Relaxed surfaces of CrTiNb8O7 (P4/mmm)

Miller indices refer to the conventional cell with roughly a = 4.2 Å, c = 12.1 Å. A slab's termination, or an adsorbate's site, needn't be the most stable one. Unless it was free, the lattice is the bulk crystal's, which may come from another functional.

A (001) slab (2 Cr, 16 Nb, 14 O and 2 Ti atoms, net moment 0.5 μB), relaxed in r2SCAN with the first 17 atoms held:
34
Lattice="4.232 0 0 0 4.232 0 0 0 37.5475" pbc="T T F"
Nb 0 0 13.594
O 2.116 0 13.6
O 0 2.116 13.6
Nb 2.116 0 15.691
Nb 0 2.116 15.691
O 2.116 2.116 15.691
Nb 0 0 17.788
O 2.116 0 17.782
O 0 2.116 17.782
O 2.116 2.116 19.76
Nb 2.116 0 19.921
Nb 0 2.116 19.921
Cr 0 0 21.876
Ti 2.116 2.116 21.876
Nb 2.116 0 23.831
Nb 0 2.116 23.831
O 2.116 2.116 23.992
O 2.116 2.116 7.557
Nb 2.116 0 8.024
Nb 0 2.116 8.024
Cr 0 0 9.678
Ti 2.116 2.116 9.668
Nb 2.116 0 11.423
Nb 0 2.116 11.423
O 2.116 2.116 11.711
Nb 0 0 25.918
O 2.116 0 25.953
O 0 2.116 25.953
O 2.116 2.116 27.979
Nb 2.116 0 28.097
Nb 0 2.116 28.097
Nb 0 0 30.013
O 2.116 0 30.121
O 0 2.116 30.121
